Relaxed surfaces of YNi4Sn (Cmmm)

Miller indices refer to the conventional cell with roughly a = 5.0 Å, b = 8.8 Å, c = 4.1 Å. A slab's termination, or an adsorbate's site, needn't be the most stable one. Unless it was free, the lattice is the bulk crystal's, which may come from another functional.

A (010) slab (16 Ni, 4 Sn and 4 Y atoms), relaxed in r2SCAN with the first 12 atoms held:
24
Lattice="4.074 0 0 0 5.0084 0 0 0 31.2985" pbc="T T F"
Sn 2.037 0 12.058
Y 0 2.504 12.058
Ni 0 0 13.693
Ni 2.037 1.252 14.262
Ni 2.037 3.756 14.262
Ni 0 2.504 14.832
Y 0 0 16.467
Sn 2.037 2.504 16.467
Ni 0 2.504 18.101
Ni 2.037 1.252 18.671
Ni 2.037 3.756 18.671
Ni 0 0 19.24
Sn 2.037 2.504 7.532
Y 0 0 7.916
Ni 0 2.504 9.247
Ni 2.037 1.256 9.837
Ni 2.037 3.752 9.837
Ni 0 0 10.506
Sn 2.037 0 20.886
Y 0 2.504 20.873
Ni 0 0 22.726
Ni 2.037 1.319 22.972
Ni 2.037 3.689 22.972
Ni 0 2.504 23.395

A (110) slab (16 Ni, 4 Sn and 4 Y atoms), relaxed in r2SCAN with the first 12 atoms held:
24
Lattice="4.074 0 0 0 5.0699 0 0 0 31.3493" pbc="T T F"
Ni 2.037 2.413 12.005
Y 0 4.948 12.005
Ni 0 2.536 13.375
Sn 2.037 1.115 14.182
Ni 2.037 3.65 14.182
Ni 0 4.763 14.99
Y 0 2.352 16.36
Ni 2.037 4.887 16.36
Ni 0 5.01 17.73
Ni 2.037 1.054 18.537
Sn 2.037 3.588 18.537
Ni 0 2.167 19.345
Ni 2.037 0.008 7.684
Y 0 2.328 7.768
Ni 0 5.06 9.013
Ni 2.037 1.193 9.776
Sn 2.037 3.71 9.824
Ni 0 2.307 10.618
Ni 2.037 2.235 20.73
Y 0 4.864 20.703
Ni 0 2.405 22.142
Ni 2.037 3.654 22.632
Sn 2.037 1.105 23.131
Ni 0 4.644 23.311

A (131) slab (40 Ni, 10 Sn and 10 Y atoms), relaxed in r2SCAN:
60
Lattice="6.4561 0 0 1.2562 12.9471 0 0 0 26.0608" pbc="T T F"
Ni 7.516 12.754 8.121
Sn 5.047 1.938 8.486
Sn 5.82 8.284 8.554
Ni 4.612 6.045 8.737
Ni 5.23 12.476 8.703
Ni 2.879 11.573 8.839
Y 1.807 1.832 8.877
Ni 2.157 5.168 8.857
Y 2.6 8.424 8.894
Ni 7.136 10.564 8.898
Ni 6.472 4.175 8.961
Ni 4.126 3.911 9.73
Ni 4.831 10.337 9.764
Ni 6.079 2.746 10.824
Ni 1.894 3.745 10.76
Ni 6.782 9.161 10.841
Ni 2.572 10.221 10.808
Sn 3.272 5.999 10.897
Y 6.486 6.078 10.911
Sn 3.924 12.457 10.901
Y 7.123 12.559 10.85
Ni 3.854 1.808 10.956
Ni 4.529 8.27 10.986
Ni 1.598 1.6 11.916
Ni 2.272 8.067 11.97
Ni 5.804 1.453 12.912
Ni 3.551 0.475 13.027
Sn 0.657 3.689 13.03
Y 3.885 3.689 13.03
Ni 4.219 6.904 13.034
Ni 6.47 7.912 12.955
Sn 1.285 10.163 13.03
Y 4.513 10.163 13.03
Ni 1.967 5.926 13.149
Ni 2.557 12.414 13.106
Ni 6.173 5.779 14.145
Ni 6.755 12.259 14.091
Y 1.284 1.3 15.149
Ni 3.917 5.571 15.105
Ni 4.498 12.056 15.075
Sn 4.499 1.379 15.164
Ni 1.691 4.632 15.237
Y 1.904 7.767 15.211
Sn 5.103 7.869 15.16
Ni 2.245 11.165 15.22
Ni 5.877 3.633 15.301
Ni 6.455 10.105 15.253
Ni 3.645 3.468 16.331
Ni 4.196 9.989 16.297
Ni 1.299 3.203 17.1
Ni 5.614 2.211 17.204
Y 5.964 5.547 17.184
Ni 6.148 8.753 17.221
Ni 1.891 9.762 17.163
Y 6.426 11.902 17.167
Ni 3.159 1.334 17.324
Ni 3.797 7.85 17.358
Sn 3.207 12.042 17.507
Sn 2.724 5.441 17.575
Ni 1.51 7.572 17.939

A (201) slab (40 Ni, 10 Sn and 10 Y atoms), relaxed in r2SCAN:
60
Lattice="6.504 0 0 1.0564 12.965 0 0 0 25.967" pbc="T T F"
Sn 0.432 0.409 7.561
Ni 4.948 1.296 8.825
Y 5.312 4.919 8.8
Ni 2.218 11.308 8.819
Y 5.788 11.318 8.791
Ni 2.622 0.253 8.872
Ni 0.445 2.622 8.866
Ni 1.676 4.873 8.882
Ni 3.154 6.666 8.916
Ni 5.499 7.758 8.877
Ni 0.933 9.048 8.919
Sn 2.916 2.717 9.537
Sn 3.424 9.138 9.513
Ni 5.218 2.689 10.792
Ni 3.104 4.988 10.823
Y 1.157 7.071 10.836
Ni 5.733 9.179 10.808
Ni 3.629 11.457 10.782
Y 0.647 0.597 10.857
Ni 3.891 0.616 10.86
Ni 0.93 3.815 10.883
Ni 4.405 7.094 10.894
Ni 1.446 10.311 10.865
Sn 5.424 4.996 11.952
Sn 5.944 11.48 11.954
Ni 5.046 0.895 12.978
Y 3.175 2.927 12.984
Ni 6.427 2.927 12.984
Ni 1.305 4.959 12.989
Ni 3.448 6.162 13.009
Ni 5.579 7.375 12.994
Y 3.704 9.41 12.984
Ni 6.956 9.41 12.984
Ni 1.828 11.444 12.973
Ni 3.959 12.658 12.958
Sn 0.927 0.859 14.015
Sn 1.463 7.339 14.013
Ni 3.246 0.866 15.144
Ni 5.421 2.039 15.084
Ni 2.46 5.238 15.107
Y 5.704 5.257 15.11
Ni 5.961 8.508 15.102
Ni 3.003 11.726 15.073
Y 6.25 11.748 15.131
Ni 1.133 3.165 15.175
Ni 3.778 7.362 15.185
Ni 1.674 9.641 15.159
Sn 3.435 3.137 16.43
Sn 3.983 9.682 16.454
Ni 6.474 9.771 17.048
Ni 4.675 0.981 17.085
Ni 5.906 3.233 17.101
Ni 1.403 4.559 17.142
Ni 3.729 5.601 17.095
Ni 5.189 7.512 17.148
Ni 1.909 11.061 17.09
Ni 4.253 12.154 17.051
Y 1.039 0.935 17.167
Y 1.619 7.502 17.176
Sn 5.918 5.446 18.406
